Relaxed structures from a DFT study of the aqueous cleavage of the Si-C bond of Si(OH)3-C≡CH (a cluster model of a low-k film, as made or after a plasma) by HF2⁻; 3 further explicit waters

They can include metastable forms and fragments. Learned potentials proposed many of the starting structures.

The reactants' complex (2 C, 2 F, 11 H, 6 O and 1 Si atoms, charge -1, singlet), relaxed in B3LYP-D4 in a continuum of water:
22
pbc="F F F"
C -4.562 1.311 0.681
C -3.406 0.976 0.492
Si -1.672 0.48 0.211
O -1.529 0.102 -1.376
O -0.729 1.753 0.612
O -1.418 -0.816 1.176
F 1.533 -2.6 -1.069
F 0.89 -2.04 1.074
O 2.646 -0.145 1.74
O 1.019 -0.239 -2.243
O 1.793 1.573 -0.248
H -5.586 1.607 0.848
H -0.622 -0.019 -1.759
H 0.223 1.744 0.304
H -0.544 -1.288 1.14
H 1.236 -2.36 -0.08
H 1.996 -0.869 1.569
H 2.404 0.211 2.608
H 1.269 -1.139 -1.93
H 1.237 -0.209 -3.187
H 1.653 0.977 -1.017
H 2.171 0.99 0.455

The products' complex (2 C, 2 F, 11 H, 6 O and 1 Si atoms, charge -1, singlet), relaxed in B3LYP-D4 in a continuum of water:
22
pbc="F F F"
C 2.224 -0.925 -2.264
C 2.121 -0.512 -1.128
Si -0.083 -0.12 2.209
O 0.227 -1.672 1.843
O 1.122 0.852 1.714
O -1.548 0.391 1.751
F -2.201 -0.206 -0.601
F -0.069 -0.067 3.824
O -0.954 -2.471 -0.424
O 0.534 2.834 0.059
O -0.501 1.267 -1.899
H 2.322 -1.296 -3.271
H -1.598 -3.179 -0.271
H 0.895 1.642 1.142
H -1.856 0.179 0.805
H -0.178 -2.041 1.007
H -1.498 -1.646 -0.57
H 2.009 -0.135 -0.122
H -0.164 3.424 0.383
H 0.116 2.318 -0.683
H 0.25 0.675 -2.073
H -1.17 0.691 -1.432

An intermediate (2 C, 2 F, 11 H, 6 O and 1 Si atoms, charge -1, singlet), relaxed in B3LYP-D4 in a continuum of water:
22
pbc="F F F"
C -0.716 0.746 -3.824
C -0.143 0.603 -2.756
Si 0.743 0.383 -1.139
O 1.724 -0.965 -0.893
O 0.599 1.566 0.057
O -0.646 -0.491 -0.492
F -2.903 0.303 -0.673
F 2.112 1.246 -1.801
O 1.664 -2.497 1.442
O -0.558 1.454 2.511
O -0.716 -1.241 2.232
H -1.223 0.872 -4.767
H 2.645 -0.817 -1.154
H -0.172 1.546 1.603
H -1.926 -0.024 -0.609
H 0.842 -2.143 1.84
H -0.577 -0.829 0.428
H 1.726 -2 0.597
H -1.415 1.904 2.47
H -0.744 -0.278 2.467
H -1.585 -1.601 2.464
H 1.269 2.263 -0.005

An intermediate (2 C, 2 F, 11 H, 6 O and 1 Si atoms, charge -1, singlet), relaxed in B3LYP-D4 in a continuum of water:
22
pbc="F F F"
C -0.017 -2.996 1.298
C -0.141 -1.776 1.441
Si 1.543 1.588 0.98
O 1.13 3.035 0.348
O 0.293 0.852 1.667
O 2.375 0.649 -0.06
F 2.637 2.002 2.098
F -0.708 2.744 -1.563
O -1.3 0.459 -1.72
O -2.561 -0.384 0.49
O 0.832 -1.183 -1.313
H 0.09 -4.064 1.19
H 0.444 3.012 -0.361
H 0.119 -0.197 1.588
H 1.88 -0.036 -0.575
H -0.974 1.697 -1.627
H -0.496 -0.121 -1.684
H -1.837 0.184 -0.924
H -1.795 -0.87 0.887
H -3.223 -1.069 0.309
H 1.173 -1.833 -1.947
H 0.536 -1.694 -0.521
